Relaxed surfaces of MnAu3 (Pm-3m)

Miller indices refer to the conventional cell with roughly a = 4.1 Å. A slab's termination, or an adsorbate's site, needn't be the most stable one. Unless it was free, the lattice is the bulk crystal's, which may come from another functional.

A (111) slab (30 Au and 10 Mn atoms), relaxed in r2SCAN:
40
Lattice="5.7873 0 0 0 10.0239 0 0 0 23.7306" pbc="T T F"
Au 1.433 2.527 7.124
Au 4.354 2.527 7.124
Au 0 5.009 7.124
Au 1.461 7.539 7.124
Au 4.326 7.539 7.124
Au 2.894 10.021 7.124
Mn 0 0.009 7.179
Mn 2.894 5.021 7.179
Mn 0 3.353 9.431
Mn 2.894 8.365 9.431
Au 1.449 0.844 9.531
Au 4.339 0.844 9.531
Au 2.894 3.342 9.538
Au 1.445 5.856 9.531
Au 4.342 5.856 9.531
Au 0 8.354 9.538
Au 0 1.671 11.865
Mn 2.894 1.671 11.865
Au 1.447 4.177 11.865
Au 4.34 4.177 11.865
Mn 0 6.683 11.865
Au 2.894 6.683 11.865
Au 1.447 9.189 11.865
Au 4.34 9.189 11.865
Au 2.894 -0.001 14.193
Au 1.449 2.497 14.2
Au 4.339 2.497 14.2
Au 0 5.011 14.193
Au 1.445 7.509 14.2
Au 4.342 7.509 14.2
Mn 2.894 5 14.3
Mn 0 10.012 14.3
Au 1.433 0.814 16.606
Au 4.354 0.814 16.606
Mn 0 3.333 16.551
Au 2.894 3.345 16.606
Au 1.461 5.826 16.606
Au 4.326 5.826 16.606
Mn 2.894 8.345 16.551
Au 0 8.357 16.606

A (221) slab (48 Au and 16 Mn atoms, net moment 0.3 μB), relaxed in r2SCAN:
64
Lattice="5.7873 0 0 0 17.3619 0 0 0 25.1926" pbc="T T F"
Mn 0 3.583 7.422
Au 2.894 3.591 7.434
Au 1.442 1.272 7.839
Au 4.345 1.272 7.839
Au 1.393 10.062 7.893
Au 4.395 10.062 7.893
Au 2.894 7.721 8.5
Mn 0 7.788 8.502
Au 0 16.34 8.485
Mn 2.894 16.369 8.589
Au 1.416 5.394 8.976
Au 4.371 5.394 8.976
Au 1.437 14.049 9.092
Au 4.35 14.049 9.092
Mn 0 11.652 9.689
Au 2.894 11.695 9.677
Mn 2.894 2.877 9.972
Au 0 2.918 10.055
Au 1.443 0.485 10.642
Au 4.344 0.485 10.642
Au 1.48 9.207 10.625
Au 4.308 9.207 10.625
Au 0 6.767 11.141
Mn 2.894 6.755 11.155
Mn 0 15.426 11.155
Au 2.894 15.443 11.329
Au 1.452 13.017 11.83
Au 4.335 13.017 11.83
Au 1.47 4.439 11.906
Au 4.318 4.439 11.906
Au 0 10.614 12.54
Mn 2.894 10.653 12.524
Mn 0 1.886 12.669
Au 2.894 1.925 12.653
Au 1.424 8.1 13.286
Au 4.363 8.1 13.286
Au 1.442 16.884 13.363
Au 4.346 16.884 13.363
Au 0 14.458 13.864
Mn 0 5.784 14.038
Mn 2.894 14.476 14.037
Au 2.894 5.772 14.052
Au 1.414 3.332 14.567
Au 4.373 3.332 14.567
Au 1.45 12.055 14.551
Au 4.337 12.055 14.551
Au 2.894 9.621 15.138
Mn 0 9.662 15.22
Au 0 0.844 15.515
Mn 2.894 0.887 15.503
Au 1.456 15.852 16.1
Au 4.331 15.852 16.1
Au 1.478 7.145 16.217
Au 4.31 7.145 16.217
Mn 0 13.532 16.604
Au 0 4.818 16.693
Mn 2.894 4.752 16.69
Au 2.894 13.561 16.707
Au 1.501 2.477 17.3
Au 4.286 2.477 17.3
Au 1.451 11.267 17.353
Au 4.336 11.267 17.353
Au 0 8.948 17.758
Mn 2.894 8.956 17.771

A (110) slab (24 Au and 8 Mn atoms), relaxed in r2SCAN:
32
Lattice="5.7873 0 0 0 8.1845 0 0 0 25.8546" pbc="T T F"
Au 1.498 2.046 7.329
Au 4.289 2.046 7.329
Au 0 0.01 8.603
Mn 2.894 0.07 8.607
Mn 2.894 4.022 8.608
Au 0 4.082 8.604
Au 1.483 6.139 9.753
Au 4.304 6.139 9.753
Au 1.425 2.046 10.227
Au 4.362 2.046 10.227
Mn 0 4.15 11.443
Mn 0 8.127 11.443
Au 2.894 4.128 11.484
Au 2.894 8.148 11.483
Au 1.429 6.139 12.8
Au 4.358 6.139 12.8
Au 1.464 2.046 13.055
Au 4.323 2.046 13.055
Au 0 0.036 14.371
Mn 2.894 0.057 14.412
Mn 2.894 4.035 14.412
Au 0 4.056 14.371
Au 1.468 6.138 15.628
Au 4.319 6.138 15.628
Au 1.41 2.046 16.102
Au 4.377 2.046 16.102
Mn 0 4.162 17.247
Mn 0 8.114 17.248
Au 2.894 4.102 17.251
Au 2.894 8.174 17.252
Au 1.396 6.138 18.525
Au 4.392 6.138 18.525

A (211) slab (42 Au and 14 Mn atoms), relaxed in r2SCAN with the first 24 atoms held:
56
Lattice="9.1505 0 0 -1.8301 8.9657 0 0 0 25.1392" pbc="T T F"
Au 4.575 1.868 10.481
Au 6.405 4.109 10.481
Au -0.915 6.351 10.481
Au 0.915 8.592 10.481
Au 0 0 11.317
Mn 1.83 2.241 11.317
Au 3.66 4.483 11.317
Mn 5.49 6.724 11.317
Au 6.405 0.374 12.152
Au 8.235 2.615 12.152
Au 0.915 4.856 12.152
Au 2.745 7.098 12.152
Au 3.66 0.747 12.987
Mn 5.49 2.989 12.987
Au 7.32 5.23 12.987
Mn 0 7.471 12.987
Au 0.915 1.121 13.823
Au 2.745 3.362 13.823
Au 4.575 5.604 13.823
Au 6.405 7.845 13.823
Au 7.32 1.494 14.658
Mn 0 3.736 14.658
Au 1.83 5.977 14.658
Mn 3.66 8.219 14.658
Au 6.315 0.488 7.355
Au 8.11 2.682 7.352
Au 0.825 4.971 7.355
Au 2.619 7.165 7.352
Au 5.406 3.061 7.875
Au -0.084 7.544 7.875
Mn 3.637 0.759 8.01
Mn 7.298 5.242 8.01
Au 0.946 1.111 8.702
Au 2.762 3.334 8.695
Au 4.606 5.593 8.702
Au 6.422 7.817 8.695
Mn 7.336 1.484 9.678
Au 0.088 3.666 9.724
Mn 1.846 5.967 9.678
Au 3.749 8.149 9.724
Au 4.561 1.886 15.429
Au 6.393 4.12 15.432
Au -0.929 6.368 15.429
Au 0.903 8.603 15.432
Au 1.913 2.169 16.479
Mn 3.746 4.408 16.536
Au 5.573 6.652 16.479
Mn -1.745 8.891 16.536
Au 6.518 0.243 17.145
Au 8.381 2.523 17.146
Au 1.028 4.726 17.145
Au 2.891 7.006 17.146
Mn 3.818 0.621 17.8
Mn 7.479 5.104 17.8
Au 5.651 2.852 17.853
Au 0.161 7.334 17.853
